Relaxed structures: Sc2CoAl4Ge2

Films of Sc2CoAl4Ge2 with (100) faces were cut to different thicknesses. Each has the bulk's composition, and bare surfaces. Indices refer to the conventional cell of the ordered crystal (I4/mmm). The in-plane lattice was held at the bulk's, and all atoms relaxed.

The (100) surface of Sc2CoAl4Ge2 (I4/mmm), 4.0 Å film, relaxed in r2SCAN:
18
Lattice="4.0135 0.0001 0 -0.0003 18.7692 0 0 0 14.9954" pbc="T T F"
Al 0 8.045 6.34
Co 2.007 9.385 6.315
Al 0 10.724 6.34
Al 0 1.27 6.612
Ge 2.007 3.041 6.6
Sc 2.007 5.862 6.593
Sc 2.007 12.907 6.593
Ge 2.007 15.728 6.6
Al 0 17.499 6.612
Sc 0 3.523 8.402
Ge 0 6.343 8.395
Al 2.007 8.115 8.383
Al 2.007 10.654 8.383
Ge 0 12.426 8.395
Sc 0 15.246 8.402
Co 0 0 8.68
Al 2.007 1.339 8.655
Al 2.007 17.43 8.655

The (100) surface of Sc2CoAl4Ge2 (I4/mmm), 4.0 Å film, relaxed in PBEsol:
18
Lattice="3.9906 0.0001 0 -0.0003 18.7347 0 0 0 14.9954" pbc="T T F"
Al 0 8.023 6.343
Co 1.995 9.367 6.339
Al 0 10.711 6.343
Al 0 1.272 6.604
Ge 1.995 3.049 6.596
Sc 1.995 5.838 6.624
Sc 1.995 12.897 6.624
Ge 1.995 15.685 6.596
Al 0 17.462 6.604
Sc 0 3.529 8.372
Ge 0 6.318 8.399
Al 1.995 8.095 8.391
Al 1.995 10.64 8.391
Ge 0 12.417 8.399
Sc 0 15.205 8.372
Co 0 0 8.657
Al 1.995 1.344 8.652
Al 1.995 17.39 8.652

The (100) surface of Sc2CoAl4Ge2 (I4/mmm), 6.0 Å film, relaxed in r2SCAN:
27
Lattice="4.0135 0.0001 0 -0.0003 18.7692 0 0 0 16.9905" pbc="T T F"
Ge 2.007 3.018 6.419
Al 0 8.063 6.364
Al 0 10.706 6.364
Ge 2.007 15.751 6.419
Al 0 1.368 6.482
Co 2.007 9.385 6.528
Al 0 17.401 6.482
Sc 2.007 5.877 6.638
Sc 2.007 12.892 6.638
Co 0 0 8.495
Al 2.007 1.34 8.495
Sc 0 3.46 8.495
Ge 0 6.183 8.495
Al 2.007 8.121 8.495
Al 2.007 10.648 8.495
Ge 0 12.586 8.495
Sc 0 15.309 8.495
Al 2.007 17.429 8.495
Sc 2.007 5.877 10.353
Sc 2.007 12.892 10.353
Al 0 1.368 10.508
Co 2.007 9.385 10.462
Al 0 17.401 10.508
Ge 2.007 3.018 10.572
Al 0 8.063 10.627
Al 0 10.706 10.627
Ge 2.007 15.751 10.572

The (100) surface of Sc2CoAl4Ge2 (I4/mmm), 6.0 Å film, relaxed in PBEsol:
27
Lattice="3.9906 0.0001 0 -0.0003 18.7347 0 0 0 16.9905" pbc="T T F"
Ge 1.995 3.034 6.429
Al 0 8.038 6.379
Al 0 10.697 6.379
Ge 1.995 15.701 6.429
Al 0 1.366 6.483
Co 1.995 9.367 6.526
Al 0 17.369 6.483
Sc 1.995 5.842 6.666
Sc 1.995 12.892 6.666
Co 0 0 8.495
Al 1.995 1.343 8.495
Sc 0 3.466 8.495
Ge 0 6.168 8.495
Al 1.995 8.098 8.495
Al 1.995 10.636 8.495
Ge 0 12.566 8.495
Sc 0 15.268 8.495
Al 1.995 17.392 8.495
Sc 1.995 5.842 10.324
Sc 1.995 12.892 10.324
Al 0 1.366 10.507
Co 1.995 9.367 10.465
Al 0 17.369 10.507
Ge 1.995 3.034 10.561
Al 0 8.038 10.612
Al 0 10.697 10.612
Ge 1.995 15.701 10.561

The (100) surface of Sc2CoAl4Ge2 (I4/mmm), 8.0 Å film, relaxed in r2SCAN:
36
Lattice="4.0135 0.0001 0 -0.0003 18.7692 0 0 0 18.9855" pbc="T T F"
Al 0 8.054 6.332
Al 0 10.714 6.332
Ge 2.007 3.043 6.422
Ge 2.007 15.726 6.422
Al 0 1.411 6.49
Co 2.007 9.384 6.513
Al 0 17.358 6.49
Sc 2.007 5.893 6.62
Sc 2.007 12.876 6.62
Al 2.007 1.315 8.437
Al 2.007 17.454 8.437
Co 0 0 8.452
Ge 0 6.229 8.484
Al 2.007 8.116 8.464
Al 2.007 10.653 8.464
Ge 0 12.54 8.484
Sc 0 3.477 8.555
Sc 0 15.292 8.555
Sc 2.007 5.908 10.43
Sc 2.007 12.861 10.43
Al 0 1.268 10.522
Ge 2.007 3.155 10.501
Al 0 8.07 10.549
Co 2.007 9.384 10.533
Al 0 10.699 10.549
Ge 2.007 15.614 10.501
Al 0 17.501 10.522
Sc 0 3.491 12.366
Sc 0 15.278 12.366
Co 0 0 12.473
Al 2.007 7.973 12.495
Al 2.007 10.796 12.495
Ge 0 6.341 12.563
Ge 0 12.428 12.563
Al 2.007 1.33 12.654
Al 2.007 17.439 12.654

The (100) surface of Sc2CoAl4Ge2 (I4/mmm), 8.0 Å film, relaxed in PBEsol:
36
Lattice="3.9906 0.0001 0 -0.0003 18.7347 0 0 0 18.9855" pbc="T T F"
Ge 1.995 3.065 6.43
Al 0 8.031 6.364
Al 0 10.703 6.364
Ge 1.995 15.67 6.43
Al 0 1.411 6.48
Co 1.995 9.367 6.53
Al 0 17.324 6.48
Sc 1.995 5.862 6.67
Sc 1.995 12.873 6.67
Co 0 0 8.437
Al 1.996 1.322 8.428
Al 1.995 17.412 8.428
Ge 0 6.207 8.505
Al 1.995 8.094 8.485
Al 1.995 10.641 8.485
Ge 0 12.528 8.505
Sc 0 3.481 8.552
Sc 0 15.253 8.552
Sc 1.995 5.886 10.433
Sc 1.995 12.848 10.433
Al 0 1.273 10.5
Ge 1.995 3.16 10.481
Co 1.995 9.367 10.549
Ge 1.995 15.574 10.481
Al 0 17.461 10.5
Al 0 8.045 10.557
Al 0 10.69 10.557
Sc 0 3.506 12.315
Sc 0 15.229 12.315
Co 0 0 12.456
Al 1.995 7.956 12.506
Al 1.995 10.778 12.506
Al 1.996 1.336 12.621
Ge 0 6.302 12.555
Ge 0 12.432 12.555
Al 1.995 17.399 12.621
